Relaxed surfaces of CaTm5MgS8 (Cmc21)

Miller indices refer to the conventional cell with roughly a = 3.8 Å, b = 12.7 Å, c = 25.9 Å. A slab's termination, or an adsorbate's site, needn't be the most stable one. Unless it was free, the lattice is the bulk crystal's, which may come from another functional.

A (001) slab (2 Ca, 2 Mg, 16 S and 10 Tm atoms), relaxed in r2SCAN with the first 18 atoms held:
30
Lattice="3.8071 0 0 1.9036 6.3022 0 0 0 39.8024" pbc="T T F"
S 1.904 6.267 12.591
Tm 1.904 1.765 13.202
S 3.807 3.491 14.172
Mg 1.904 5.173 15.054
S 1.904 0.56 15.67
Tm 3.807 2.237 16.695
S 1.904 4.019 17.248
S 3.807 1.112 19.025
Ca 3.807 5.392 19.047
S 1.904 4.007 20.756
Tm 3.807 2.253 21.416
S 1.904 0.529 22.293
Tm 1.904 5.132 23.202
S 3.807 3.384 23.896
Tm 1.904 1.723 24.76
S 3.807 0.035 25.697
Tm 3.807 4.538 26.307
S 1.904 2.811 27.278
S 3.807 2.407 7.628
Tm 1.904 3.927 8.474
S 3.807 5.762 9.172
Tm 3.807 1.183 10.005
S 1.904 2.887 10.831
Tm 3.807 4.586 11.655
Mg 3.807 1.151 28.115
S 3.807 5.752 28.787
Tm 1.904 4.059 29.842
S 3.807 2.265 30.36
Ca 1.904 0.553 31.55
S 1.904 5.114 32.117

A (001) slab (2 Ca, 2 Mg, 16 S and 10 Tm atoms), relaxed in r2SCAN with the first 18 atoms held:
30
Lattice="3.8071 0 0 1.9036 6.3022 0 0 0 39.7345" pbc="T T F"
S 1.904 2.918 12.521
Tm 3.807 4.58 13.385
S 1.904 6.267 14.322
Tm 1.904 1.765 14.932
S 3.807 3.491 15.903
Mg 1.904 5.173 16.784
S 1.904 0.56 17.4
Tm 3.807 2.237 18.426
S 1.904 4.019 18.979
S 3.807 1.112 20.756
Ca 3.807 5.392 20.777
S 1.904 4.007 22.486
Tm 3.807 2.253 23.147
S 1.904 0.529 24.023
Tm 1.904 5.132 24.932
S 3.807 3.384 25.626
Tm 1.904 1.723 26.491
S 3.807 0.035 27.427
S 1.904 5.115 7.647
Ca 1.904 0.557 8.189
S 3.807 2.279 9.369
Tm 1.904 4.058 9.931
S 3.807 5.758 10.925
Tm 3.807 1.165 11.843
Tm 3.807 4.558 28.035
S 1.904 2.779 28.973
Mg 3.807 1.121 30.09
S 3.807 5.749 30.546
Tm 1.904 3.909 31.296
S 3.807 2.433 32.187

A (130) slab (8 Ca, 8 Mg, 64 S and 40 Tm atoms), relaxed in r2SCAN with the first 48 atoms held:
120
Lattice="8.5047 0 0 0 26.2114 0 0 0 27.9131" pbc="T T F"
Ca 5.344 19.665 11.746
Mg 2.555 2.566 11.787
Tm 2.525 10.714 11.76
S 2.568 19.643 11.8
S 8.456 11.408 11.997
S 0.031 1.685 12.069
Tm 5.978 0.714 12.32
Tm 5.947 12.273 12.292
S 3.366 0.104 12.522
S 3.418 13.209 12.57
Tm 0.806 13.82 12.772
Tm 0.837 25.379 12.8
S 6.753 14.79 13.023
S 6.832 24.514 13.095
S 4.216 6.538 13.292
Ca 1.439 6.559 13.346
Mg 4.229 15.672 13.304
Tm 4.259 23.82 13.331
S 1.699 16.288 13.58
S 1.722 22.911 13.602
S 7.648 4.761 13.834
S 7.639 8.268 13.826
Tm 7.683 17.313 13.865
Tm 7.671 22.034 13.854
Tm 5.049 4.208 14.048
Tm 5.061 8.929 14.059
S 5.084 17.867 14.079
S 5.093 21.374 14.087
S 2.529 3.182 14.333
S 2.505 9.805 14.312
Mg 8.503 2.566 14.609
Tm 8.473 10.714 14.582
S 0.012 19.643 14.621
Ca 2.788 19.665 14.568
S 5.9 11.408 14.818
S 5.979 1.685 14.89
Tm 3.421 0.714 15.141
Tm 3.39 12.273 15.113
S 0.809 0.104 15.344
S 0.862 13.209 15.391
Tm 6.754 13.82 15.593
Tm 6.785 25.379 15.621
S 4.197 14.79 15.844
S 4.276 24.514 15.916
S 1.659 6.538 16.114
Mg 1.672 15.672 16.126
Ca 7.388 6.559 16.167
Tm 1.702 23.82 16.153
S 0.758 6.529 7.493
Ca 6.488 6.534 7.908
S 4.227 8.33 8.1
S 4.247 4.71 8.16
Tm 1.681 4.306 8.509
Tm 1.65 8.802 8.496
S 7.646 9.885 8.59
S 7.666 3.183 8.699
S 2.511 11.442 9.03
Mg 5.086 2.632 9.112
Tm 5.091 10.586 9.105
S 2.512 1.665 9.194
S 5.888 0.098 9.564
Tm 0.012 12.244 9.622
S 5.94 13.206 9.625
Tm 8.474 0.806 9.666
Tm 3.31 13.805 10.12
S 0.797 14.818 10.13
S 0.863 24.512 10.107
Tm 3.399 25.482 10.137
Ca 4.02 6.565 10.51
S 6.787 6.556 10.551
S 4.226 22.972 10.642
Tm 6.775 23.894 10.648
Mg 6.674 15.582 10.672
S 4.189 16.285 10.704
S 1.698 4.785 11.043
S 1.697 8.253 10.996
Tm 7.585 4.188 11.234
Tm 7.615 9.003 11.246
Tm 1.697 17.2 11.17
S 7.608 17.81 11.201
S 7.634 21.425 11.182
Tm 1.694 22.116 11.19
S 5.045 9.78 11.521
S 5.067 3.188 11.558
S 7.665 16.293 16.356
S 7.687 22.886 16.392
Tm 2.53 4.094 16.743
S 5.124 4.705 16.712
S 5.098 8.319 16.731
Tm 2.534 9.011 16.723
Tm 5.147 17.294 16.679
Tm 5.117 22.108 16.667
S 2.529 17.891 16.87
S 2.531 21.358 16.917
Mg 6.058 2.476 17.241
S 0.038 3.179 17.209
S 0.001 9.866 17.272
Tm 5.957 10.788 17.266
Ca 0.207 19.671 17.403
S 5.945 19.662 17.362
Tm 0.917 0.7 17.793
S 3.431 1.713 17.783
S 3.364 11.406 17.807
Tm 0.828 12.376 17.776
Tm 4.258 13.912 18.247
S 6.792 0.101 18.288
S 6.844 13.204 18.349
Tm 4.216 25.35 18.291
S 1.716 14.771 18.719
Mg 7.646 15.738 18.801
Tm 7.641 23.692 18.808
S 1.716 24.548 18.883
S 5.066 16.289 19.214
S 5.086 22.991 19.323
Tm 2.546 17.412 19.404
Tm 2.577 21.907 19.417
S 8.485 17.816 19.753
S 0 21.436 19.813
Ca 6.244 19.64 20.005
S 3.47 19.635 20.42
